Relaxed structures from a DFT study of these cases:
- an O vacancy with added N near the interface of amorphous HfO2 on amorphous InGa3Zn2O8
- an O vacancy near the interface of amorphous HfO2 on amorphous InGa3Zn2O8

They can include metastable forms and reference structures, such as a clean host or a free molecule. Learned potentials proposed many of the starting structures, and made any amorphous part.

A periodic cell (Ga30Hf40In10NO159Zn20, charge +2, net moment 1 μB), relaxed in r2SCAN:
260
Lattice="11 0 0 0 11 0 0 0 25.96" pbc="T T T"
O 6.317 8.413 0.012
Ga 0.881 4.873 0.217
O 0.61 1.335 0.38
Ga 1.822 9.363 0.573
O 4.311 0.005 0.672
O 4.517 5.763 0.748
O 0.584 8.03 0.821
O 3.471 8.482 0.936
Zn 4.76 1.911 0.988
O 10.271 5.858 0.979
In 9.69 2.488 1.089
O 7.701 9.979 1.353
O 1.823 5.542 1.718
O 7.185 5.899 1.708
Zn 7.281 0.875 1.751
Zn 7.089 7.999 1.798
In 9.781 9.845 1.861
Zn 5.709 4.599 2.039
O 1.009 10.37 1.957
Ga 1.375 1.32 2.117
Ga 4.522 9.799 2.112
O 3.133 2.047 2.163
O 6.202 2.649 2.179
Ga 0.488 6.809 2.308
O 0.568 3.07 2.379
In 3.466 6.807 2.447
O 9.054 7.827 2.381
O 9.351 0.895 2.47
O 8.883 3.756 2.615
Ga 8.875 5.648 2.551
Zn 2.587 3.859 2.669
O 5.265 8.106 2.879
O 5.776 0.083 3.006
O 1.681 7.899 3.208
O 4.229 4.877 3.337
O 3.351 10.228 3.482
O 10.545 5.844 3.602
Zn 4.072 1.079 3.687
Zn 7.485 2.936 3.678
Ga 1.527 9.727 3.734
Ga 0.103 4.101 3.866
O 1.157 0.815 4.057
O 10.245 9.703 4.093
O 8.091 6.121 4.299
In 10.053 0.86 4.498
In 9.025 7.985 4.537
Ga 6.705 10.664 4.511
O 1.829 4.337 4.58
Ga 5.463 7.846 4.738
O 3.53 6.928 4.771
O 7.075 8.91 4.801
O 7.956 1.064 4.884
O 10.206 3.004 5.05
Ga 3.467 5.065 5.055
O 3.691 2.16 5.188
O 6.623 3.618 5.245
O 1.621 9.396 5.595
Ga 7.254 5.273 5.653
O 5.833 6.408 5.834
O 5.816 0.291 6.008
In 1.911 1.431 5.953
Ga 2.724 8.036 5.996
Zn 5.011 2.989 6.233
O 4.512 8.726 6.301
O 9.677 7.96 6.542
Zn 10.949 9.415 6.546
O 10.844 0.467 6.56
Ga 7.402 1.254 6.687
Ga 10.371 3.444 6.812
O 3.652 4.629 6.878
Ga 4.677 10.392 7.122
O 3.016 0.188 7.327
O 1.099 2.858 7.287
O 8.189 5.216 7.273
O 10.786 5.165 7.283
Zn 1.69 5.209 7.415
O 2.004 7.208 7.457
Zn 5.405 7.278 7.478
O 6.266 2.366 7.612
O 9.053 2.395 7.635
Ga 9.52 6.498 7.64
O 8.291 10.83 7.564
Ga 9.886 0.642 8.179
O 7.15 7.636 8.347
Ga 7.472 9.431 8.504
O 0.28 9.849 8.582
O 5.761 10.208 8.625
In 7.632 3.732 8.699
Ga 2.078 10.416 8.727
Ga 4.061 4.681 8.853
Zn 1.669 2.596 9.041
O 4.394 6.722 9.013
O 3.701 2.831 9.097
Zn 5.463 1.66 9.222
O 5.864 4.688 9.212
Ga 2.624 7.353 9.245
O 3.316 9.169 9.208
O 9.89 7.049 9.409
O 2.29 5.363 9.455
O 1.881 0.75 9.939
O 8.773 9.539 9.877
O 9.911 1.054 10.011
Ga 10.634 8.729 9.956
In 6.354 6.559 10.06
O 7.163 2.269 10.179
Ga 4.677 9.809 10.416
O 8.161 4.938 10.529
O 1.283 7.824 10.51
O 4.79 0.623 10.64
O 1.178 3.093 10.835
O 6.169 8.668 10.878
Ga 8.305 1.077 10.954
Ga 9.508 6.117 10.992
Zn 0.463 0.39 11.141
In 3.316 2.013 11.125
Ga 1.844 4.863 11.267
Ga 7.854 9.162 11.435
O 3.552 4.078 11.553
O 10.932 5.198 11.683
O 10.941 9.543 11.745
Zn 7.413 3.662 11.841
O 5.537 6.315 11.918
N 8.5 7.474 12.019
O 3.881 9.183 12.013
O 7.599 10.819 12.17
In 10.547 2.978 12.299
Ga 1.242 8.033 12.408
O 8.575 2.146 12.463
Ga 4.811 4.83 12.58
O 2.128 6.283 12.723
Zn 5.285 8.027 12.728
O 3.162 1.103 12.932
O 0.284 1.096 12.954
O 6.063 3.611 13.149
O 8.034 7.207 13.222
Zn 10.362 10.337 13.446
O 1.289 3.624 13.488
O 10.788 7.389 13.456
Zn 3.371 10.23 13.487
O 9.656 4.222 13.795
Hf 0.292 5.448 13.882
O 2.141 8.607 14.031
Hf 7.38 0.902 14.112
Hf 1.933 1.893 14.261
O 4.262 5.226 14.321
O 8.829 10.7 14.636
Hf 3.174 6.899 14.655
O 4.981 7.931 14.656
Zn 9.395 7.579 14.778
O 5.75 1.846 15.051
O 6.16 10.457 15.126
O 0.229 10.387 15.152
O 8.553 2.126 15.318
Hf 5.321 3.782 15.266
O 1.675 5.676 15.339
O 2.973 10.925 15.299
O 3.223 2.845 15.54
O 10.08 5.876 15.637
Hf 8.919 4.131 15.745
O 7.058 4.878 15.658
O 0.718 1.804 15.888
O 8.087 8.014 16.042
Hf 9.965 0.77 16.09
Hf 6.174 8.681 16.234
Hf 1.567 9.385 16.158
Hf 4.705 0.532 16.3
O 2.744 7.642 16.547
O 10.972 8.041 16.748
O 0 3.99 16.976
Hf 0.663 6.121 17.074
Hf 1.889 2.947 17.229
O 5.289 3.943 17.253
O 4.691 9.672 17.275
O 5.497 7.12 17.454
O 9.915 10.358 17.554
O 6.014 1.079 17.741
O 8.449 4.256 17.709
Hf 9.024 8.483 17.838
O 3.517 1.712 17.877
O 9.6 1.817 17.861
Hf 6.782 5.491 17.874
O 2.107 10.115 17.872
O 2.18 4.815 18.015
O 7.264 9.522 18.015
Hf 3.701 8.019 18.394
O 1.073 1.773 18.695
O 8.18 6.784 18.678
Hf 5.281 2.73 18.909
Hf 10.096 3.614 18.864
O 10.757 5.723 18.879
O 1.712 7.511 19.008
Hf 10.202 0.45 19.247
Hf 2.715 0.445 19.369
Hf 6.591 10.979 19.389
O 6.161 4.638 19.559
O 3.903 6.381 19.62
O 10.117 8.354 19.572
O 7.002 2.047 19.857
Hf 1.82 5.611 19.929
O 4.688 0.916 20.047
O 3.564 9.403 19.956
O 8.503 10.764 20.143
O 8.885 4.476 20.239
O 0.851 10.688 20.181
O 0.757 3.915 20.327
Hf 9.458 6.435 20.447
O 9.903 2.067 20.479
O 4.153 3.417 20.46
Hf 0.891 8.703 20.543
O 6.25 9.793 21.046
O 2.376 1.567 21.163
Hf 4.764 5.302 21.212
Hf 7.633 3.288 21.32
O 0.412 6.732 21.286
O 8.097 7.67 21.335
Hf 0.59 2.328 21.55
O 2.701 5.608 21.745
Hf 4.431 9.041 21.856
Hf 8.204 9.607 21.875
O 5.335 7.181 22.006
O 10.339 9.443 21.979
Hf 4.207 2.002 22.055
O 6.643 4.898 22.06
O 2.337 8.424 22.056
O 9.143 5.669 22.445
O 6.225 2.15 22.519
O 4.218 10.951 22.532
O 4.242 3.979 22.927
O 8.696 2.836 22.982
Hf 7.277 6.671 22.96
Hf 1.674 6.771 23.087
O 0.465 0.952 23.247
O 0.485 3.499 23.154
O 7.295 8.691 23.54
O 8.744 10.765 23.53
Hf 10.738 10.167 23.793
Hf 9.66 4.404 23.917
O 0.397 8.212 23.987
O 4.296 8.915 24.015
O 3.189 1.718 24.051
Hf 7.106 2.206 24.421
O 3.136 6.37 24.41
O 0.35 5.8 24.526
O 5.826 5.977 24.494
Hf 3.943 10.853 24.568
O 6.087 0.306 24.673
Hf 1.28 2.203 24.688
O 8.552 6.492 24.716
Hf 4.152 4.497 24.81
O 1.927 10.296 24.971
O 8.072 3.89 25.154
Hf 7.534 9.988 25.18
O 5.438 3.02 25.426
Hf 10.23 7.365 25.405
Hf 4.672 7.472 25.37
O 2.349 3.839 25.516
O 9.645 9.412 25.547
O 10.697 3.519 25.556
Zn 7.237 5.48 25.818
O 8.193 1.258 25.907

A periodic cell (Ga30Hf40In10NO159Zn20, charge +2, net moment 1 μB), relaxed in r2SCAN:
260
Lattice="11 0 0 0 11 0 0 0 25.96" pbc="T T T"
O 6.335 8.393 0.003
Ga 0.895 4.844 0.215
O 0.623 1.306 0.356
Ga 1.838 9.343 0.562
O 4.539 5.736 0.732
O 4.306 10.984 0.652
O 0.596 8.014 0.804
O 3.483 8.459 0.911
Zn 4.783 1.885 0.991
O 10.297 5.834 0.958
In 9.718 2.452 1.073
O 7.722 9.956 1.34
Zn 7.295 0.853 1.726
O 1.851 5.511 1.702
O 7.199 5.873 1.724
Zn 7.111 7.975 1.789
In 9.801 9.827 1.847
O 1.035 10.357 1.939
Ga 1.395 1.295 2.104
O 6.247 2.624 2.135
Zn 5.732 4.574 2.097
Ga 4.52 9.778 2.091
O 3.154 2.014 2.153
Ga 0.522 6.784 2.285
O 0.593 3.038 2.35
O 9.071 7.79 2.355
O 9.348 0.881 2.467
Ga 8.91 5.635 2.55
In 3.48 6.772 2.453
O 8.938 3.744 2.574
Zn 2.625 3.825 2.679
O 5.257 8.084 2.845
O 5.78 0.065 2.97
O 1.714 7.883 3.166
O 4.232 4.876 3.351
O 3.357 10.178 3.477
Zn 7.574 2.886 3.625
O 10.603 5.814 3.577
Zn 4.062 1.022 3.687
Ga 1.519 9.695 3.732
Ga 0.131 4.065 3.845
O 10.281 9.678 4.027
O 1.169 0.789 4.054
O 8.188 6.075 4.317
In 10.078 0.821 4.506
In 9.059 7.972 4.517
Ga 6.755 10.684 4.462
O 1.865 4.229 4.565
Ga 5.477 7.899 4.687
O 7.109 8.922 4.711
O 3.48 6.882 4.814
O 8.009 1.037 4.914
O 10.217 2.987 5.032
O 6.614 3.612 5.077
Ga 3.438 5.037 5.104
O 3.693 2.062 5.199
Ga 7.228 5.224 5.589
O 1.588 9.335 5.584
O 5.899 6.469 5.727
O 5.845 0.309 5.935
In 1.883 1.456 5.957
Ga 2.729 8.023 6.016
Zn 5.064 2.975 6.114
O 4.525 8.735 6.256
O 9.693 7.948 6.509
O 10.832 0.425 6.588
Zn 10.968 9.391 6.634
Ga 7.426 1.216 6.73
Ga 10.351 3.454 6.794
O 4.002 4.574 6.808
Ga 4.663 10.439 7.001
O 2.981 0.136 7.309
O 1.047 2.856 7.284
O 7.957 5.184 7.314
O 10.51 5.2 7.322
Zn 5.559 7.303 7.378
O 6.27 2.408 7.527
O 9.052 2.373 7.606
O 2.018 7.359 7.585
Ga 9.127 6.62 7.651
O 8.283 10.809 7.691
Zn 1.163 5.659 7.947
Ga 9.874 0.683 8.211
O 7.338 7.646 8.228
O 5.7 10.337 8.515
O 0.328 9.818 8.635
Ga 4.178 4.701 8.708
Ga 7.397 9.46 8.677
In 7.629 3.646 8.795
Ga 2.109 10.423 8.769
O 4.487 6.755 8.868
Zn 1.711 2.665 8.998
Zn 5.428 1.582 9.081
O 3.716 2.909 9.094
O 9.982 6.971 9.347
Ga 2.765 7.433 9.334
O 3.333 9.227 9.441
O 5.922 4.694 9.476
O 2.382 5.458 9.498
O 1.887 0.813 9.915
O 7.16 1.962 9.921
Ga 10.664 8.696 9.987
O 8.853 9.407 10.027
O 9.926 1.042 10.067
In 6.303 6.662 10.079
O 6.336 8.843 10.414
Ga 4.771 9.92 10.459
O 4.772 0.714 10.625
O 8.754 4.273 10.588
O 1.311 7.807 10.556
O 1.207 3.181 10.793
Ga 9.622 5.883 10.796
Ga 8.285 1.143 10.987
Zn 0.499 0.395 11.133
In 3.323 2.067 11.101
Ga 1.919 4.923 11.302
N 8.048 6.767 11.531
Ga 7.771 9.251 11.5
O 3.524 4.057 11.722
O 0.069 5.304 11.703
O 5.177 6.533 11.838
O 0.004 9.565 11.786
In 10.521 3.023 12.128
O 4.47 9.404 12.222
O 7.528 10.872 12.213
Zn 7.844 3.992 12.376
Ga 1.186 8.061 12.442
O 8.55 2.113 12.54
Ga 4.859 4.919 12.541
O 7.907 7.685 12.532
O 2.116 6.329 12.782
O 3.052 1.107 12.891
O 0.239 1.164 12.925
Zn 5.481 8.008 12.978
O 6.173 3.838 13.19
O 10.691 7.446 13.439
Zn 10.365 10.42 13.429
O 1.113 3.645 13.53
Zn 3.461 10.299 13.497
O 9.438 4.386 13.621
Hf 0.224 5.495 13.853
O 2.214 8.667 13.957
Hf 7.395 0.935 14.11
Hf 1.88 1.946 14.231
O 4.256 5.255 14.309
Hf 3.16 6.902 14.636
O 8.833 10.724 14.644
O 5.008 7.878 14.809
O 5.728 1.882 14.986
Zn 9.713 7.836 15.027
O 0.211 10.342 15.153
O 6.174 10.471 15.174
O 8.585 2.172 15.312
Hf 5.296 3.819 15.257
O 1.639 5.722 15.306
O 2.993 10.947 15.314
O 3.189 2.896 15.507
O 10.082 5.861 15.621
Hf 8.891 4.173 15.745
O 7.042 4.927 15.674
O 0.736 1.762 15.895
O 8.121 8.069 16.022
Hf 9.967 0.775 16.099
Hf 1.654 9.453 16.129
Hf 4.738 0.547 16.305
Hf 6.2 8.708 16.306
O 2.728 7.668 16.538
O 10.956 8.044 16.703
O 0.016 3.985 16.964
Hf 0.682 6.116 17.076
Hf 1.897 2.948 17.222
O 5.287 3.948 17.243
O 4.677 9.699 17.303
O 5.508 7.144 17.523
O 9.899 10.361 17.559
O 6.043 1.094 17.734
O 8.449 4.258 17.689
O 3.531 1.723 17.865
O 9.603 1.816 17.863
Hf 6.775 5.504 17.882
Hf 9.016 8.492 17.877
O 2.079 10.144 17.873
O 2.191 4.825 17.997
O 7.26 9.518 18.058
Hf 3.692 8.012 18.403
O 1.081 1.776 18.693
O 8.187 6.781 18.671
Hf 5.287 2.74 18.907
Hf 10.105 3.61 18.857
O 10.753 5.717 18.865
O 1.7 7.502 18.984
Hf 10.208 0.448 19.252
Hf 2.72 0.455 19.37
Hf 6.593 10.995 19.413
O 6.147 4.647 19.552
O 3.886 6.38 19.634
O 10.131 8.353 19.573
O 7.009 2.055 19.857
Hf 1.823 5.608 19.931
O 4.7 0.911 20.034
O 3.534 9.397 19.958
O 8.879 4.471 20.215
O 0.858 10.693 20.187
O 8.512 10.766 20.153
O 0.76 3.909 20.309
O 9.906 2.07 20.476
O 4.16 3.407 20.459
Hf 9.472 6.421 20.451
Hf 0.913 8.704 20.548
O 6.258 9.785 21.049
O 2.39 1.569 21.155
Hf 4.767 5.289 21.223
Hf 7.656 3.276 21.33
O 0.425 6.723 21.272
O 8.107 7.651 21.326
Hf 0.599 2.32 21.546
O 2.7 5.581 21.747
Hf 4.436 9.026 21.858
Hf 8.22 9.587 21.874
O 5.346 7.166 22
O 10.359 9.424 21.97
Hf 4.219 1.997 22.064
O 6.655 4.88 22.052
O 2.347 8.403 22.056
O 9.156 5.644 22.431
O 6.24 2.132 22.509
O 4.223 10.938 22.517
O 4.26 3.971 22.928
O 8.712 2.819 22.986
Hf 7.289 6.649 22.961
O 0.497 3.49 23.14
Hf 1.683 6.745 23.093
O 0.476 0.937 23.229
O 7.322 8.665 23.536
O 8.762 10.744 23.517
Hf 10.759 10.149 23.791
Hf 9.663 4.394 23.928
O 3.199 1.7 24.035
O 0.401 8.187 23.974
O 4.317 8.897 24.002
Hf 7.116 2.182 24.419
O 3.152 6.356 24.401
O 0.362 5.779 24.518
O 5.848 5.96 24.485
Hf 3.95 10.833 24.558
O 6.096 0.281 24.66
Hf 1.29 2.187 24.673
O 8.568 6.445 24.708
Hf 4.171 4.48 24.823
O 1.932 10.267 24.947
O 8.077 3.864 25.159
Hf 7.551 9.973 25.175
O 5.444 2.987 25.406
Hf 10.24 7.344 25.401
Hf 4.688 7.453 25.37
O 10.712 3.494 25.538
O 2.363 3.817 25.499
O 9.661 9.393 25.534
Zn 7.24 5.45 25.834
O 8.215 1.219 25.879

A periodic cell (Ga30Hf40In10NO159Zn20, net moment 1 μB), relaxed in r2SCAN:
260
Lattice="11 0 0 0 11 0 0 0 25.96" pbc="T T T"
Ga 0.889 4.835 0.207
O 0.637 1.304 0.346
Ga 1.841 9.331 0.552
O 4.309 10.98 0.638
O 4.536 5.732 0.704
O 0.632 7.969 0.759
O 10.293 5.818 0.939
O 3.492 8.456 0.895
Zn 4.787 1.881 0.997
In 9.723 2.445 1.077
O 7.712 9.957 1.326
Zn 7.295 0.851 1.731
O 1.855 5.495 1.684
O 7.191 5.868 1.719
Zn 7.107 7.971 1.796
In 9.792 9.829 1.848
O 1.026 10.339 1.912
Ga 1.394 1.284 2.111
O 3.155 2.011 2.146
O 6.255 2.604 2.122
Ga 4.523 9.773 2.088
Zn 5.764 4.555 2.162
O 0.583 3.028 2.342
Ga 0.523 6.766 2.267
O 9.078 7.783 2.324
O 9.338 0.876 2.466
O 8.908 3.731 2.545
Ga 8.905 5.616 2.549
In 3.48 6.769 2.457
Zn 2.643 3.821 2.679
O 5.253 8.076 2.842
O 5.772 0.053 2.978
O 1.711 7.869 3.138
O 4.236 4.898 3.349
O 3.337 10.164 3.448
Zn 7.607 2.827 3.646
O 10.604 5.794 3.554
Zn 4.044 0.999 3.693
Ga 1.5 9.674 3.728
Ga 0.155 4.054 3.857
O 1.171 0.767 4.036
O 10.304 9.662 3.993
O 8.19 6.069 4.3
In 10.085 0.809 4.523
O 1.89 4.238 4.53
In 9.077 7.962 4.508
Ga 6.759 10.68 4.473
Ga 5.477 7.902 4.696
O 7.123 8.912 4.674
O 3.458 6.893 4.842
O 8.01 1.042 4.918
O 10.209 2.987 5.018
O 6.555 3.633 4.989
Ga 3.439 5.051 5.126
O 3.679 2.001 5.223
Ga 7.224 5.2 5.567
O 1.604 9.33 5.582
O 5.907 6.462 5.714
O 5.878 0.272 5.969
In 1.89 1.331 5.999
Zn 5.065 2.945 6.094
Ga 2.746 8.029 6.082
O 4.556 8.716 6.283
O 9.725 7.933 6.487
O 10.832 0.385 6.577
Zn -0.001 9.368 6.68
Ga 7.458 1.186 6.776
Ga 10.39 3.446 6.791
O 4.042 4.556 6.798
Ga 4.713 10.406 7.055
O 1.049 2.773 7.271
O 7.947 5.153 7.287
O 10.527 5.207 7.257
O 3.021 0.071 7.368
Zn 5.637 7.271 7.394
O 6.281 2.41 7.5
O 9.079 2.35 7.59
Ga 9.113 6.604 7.62
O 2.025 7.451 7.681
O 8.326 10.77 7.721
Ga 9.903 0.682 8.242
Zn 0.974 5.866 8.185
O 7.402 7.62 8.226
O 5.744 10.325 8.566
Ga 4.191 4.697 8.696
Ga 7.445 9.426 8.73
O 0.376 9.845 8.661
In 7.66 3.624 8.806
O 4.534 6.726 8.863
Ga 2.171 10.4 8.861
Zn 1.699 2.703 8.996
Zn 5.428 1.59 9.077
O 3.71 2.913 9.107
O 10.127 6.918 9.272
Ga 2.849 7.437 9.406
O 5.926 4.64 9.505
O 2.381 5.496 9.55
O 3.404 9.231 9.586
O 7.217 1.848 9.799
O 1.906 0.833 9.946
Ga 10.73 8.691 9.989
O 9.915 1.042 10.112
O 8.927 9.287 10.061
In 6.314 6.607 10.158
O 6.423 8.812 10.424
O 8.896 4.193 10.527
Ga 4.884 9.929 10.546
O 1.348 7.839 10.589
O 4.825 0.738 10.673
O 1.133 3.217 10.762
Ga 9.548 5.931 10.753
Ga 8.25 1.142 11.024
In 3.329 2.053 11.1
Zn 0.501 0.457 11.168
Ga 1.862 4.918 11.323
Ga 7.881 9.116 11.563
O 0.023 5.397 11.703
N 7.918 6.406 11.671
O 3.45 4.017 11.79
O 4.979 6.58 11.814
O 0.055 9.614 11.82
In 10.364 3.101 12.005
O 7.664 10.79 12.229
O 4.695 9.469 12.341
O 8.355 2.197 12.548
Zn 7.801 4.445 12.466
Ga 4.789 4.946 12.528
Ga 1.18 8.104 12.461
O 7.754 7.584 12.611
O 2.087 6.356 12.808
O 2.919 1.051 12.863
O 0.107 1.276 12.928
Zn 5.643 7.947 13.007
O 6.131 3.908 13.202
Zn 10.324 10.47 13.41
O 1.088 3.712 13.459
O 10.678 7.5 13.46
Zn 3.515 10.303 13.503
O 9.443 4.389 13.66
Hf 0.204 5.534 13.834
O 2.232 8.703 13.958
Hf 7.419 0.998 14.064
Hf 1.795 2.02 14.155
O 4.214 5.261 14.325
Hf 3.158 6.924 14.62
O 8.819 10.755 14.667
O 5.018 7.857 14.828
O 5.721 1.89 14.947
Zn 9.662 7.854 15.007
O 0.219 10.385 15.132
Hf 5.29 3.834 15.221
O 6.16 10.474 15.199
O 8.583 2.194 15.32
O 1.623 5.749 15.303
O 3.034 10.913 15.339
O 3.162 2.898 15.469
O 10.067 5.894 15.632
Hf 8.903 4.187 15.749
O 7.044 4.941 15.674
O 0.721 1.804 15.857
O 8.1 8.072 16.031
Hf 9.96 0.792 16.086
Hf 1.657 9.479 16.099
Hf 4.755 0.556 16.278
Hf 6.185 8.721 16.303
O 2.72 7.688 16.535
O 10.939 8.068 16.698
O 0.001 4 16.953
Hf 0.672 6.146 17.058
Hf 1.899 2.958 17.182
O 5.29 3.953 17.226
O 4.691 9.712 17.353
O 5.497 7.153 17.543
O 9.895 10.375 17.55
O 6.046 1.113 17.727
O 8.442 4.265 17.697
O 3.526 1.752 17.858
O 9.593 1.827 17.862
Hf 6.767 5.512 17.865
Hf 9.021 8.5 17.866
O 2.075 10.145 17.866
O 2.183 4.828 17.982
O 7.271 9.529 18.063
Hf 3.685 8.03 18.388
O 1.074 1.776 18.663
O 8.191 6.787 18.663
Hf 10.105 3.618 18.845
Hf 5.282 2.749 18.887
O 10.754 5.723 18.86
O 1.69 7.507 18.971
Hf 10.199 0.455 19.242
Hf 2.709 0.467 19.345
Hf 6.582 10.999 19.396
O 6.136 4.66 19.539
O 3.87 6.388 19.633
O 10.133 8.366 19.567
O 6.999 2.062 19.851
Hf 1.817 5.611 19.911
O 4.69 0.909 20.017
O 3.49 9.398 19.968
O 8.881 4.475 20.214
O 0.85 10.706 20.18
O 8.502 10.78 20.152
O 0.76 3.908 20.299
Hf 9.472 6.428 20.438
O 9.901 2.076 20.469
O 4.161 3.408 20.453
Hf 0.927 8.713 20.532
O 6.248 9.783 21.037
O 2.386 1.577 21.142
Hf 4.758 5.293 21.212
Hf 7.653 3.279 21.318
O 0.424 6.732 21.257
O 8.103 7.654 21.314
Hf 0.593 2.321 21.536
O 2.687 5.574 21.735
Hf 4.426 9.027 21.851
Hf 8.217 9.589 21.861
O 6.651 4.882 22.037
O 5.342 7.168 21.989
O 10.357 9.431 21.956
Hf 4.215 1.999 22.053
O 2.338 8.402 22.063
O 9.155 5.649 22.421
O 6.236 2.13 22.498
O 4.218 10.939 22.506
O 4.257 3.972 22.921
O 8.706 2.821 22.975
Hf 7.288 6.648 22.953
O 0.488 3.489 23.128
Hf 1.672 6.737 23.083
O 0.472 0.933 23.218
O 7.329 8.661 23.527
O 8.762 10.74 23.507
Hf 10.757 10.141 23.781
Hf 9.651 4.398 23.926
O 3.191 1.693 24.021
O 0.377 8.174 23.952
O 4.322 8.897 23.991
Hf 7.111 2.176 24.411
O 3.151 6.36 24.38
O 0.353 5.77 24.505
O 5.849 5.957 24.466
O 6.092 0.272 24.64
Hf 3.945 10.83 24.551
Hf 1.285 2.185 24.662
O 8.563 6.425 24.7
Hf 4.171 4.481 24.824
O 1.929 10.25 24.928
O 8.063 3.861 25.145
Hf 7.55 9.973 25.17
O 5.437 2.975 25.387
Hf 10.232 7.339 25.397
Hf 4.687 7.448 25.366
O 10.703 3.482 25.524
O 2.356 3.817 25.475
O 9.661 9.386 25.525
Zn 7.221 5.442 25.834
O 8.215 1.207 25.858
O 6.343 8.38 25.95
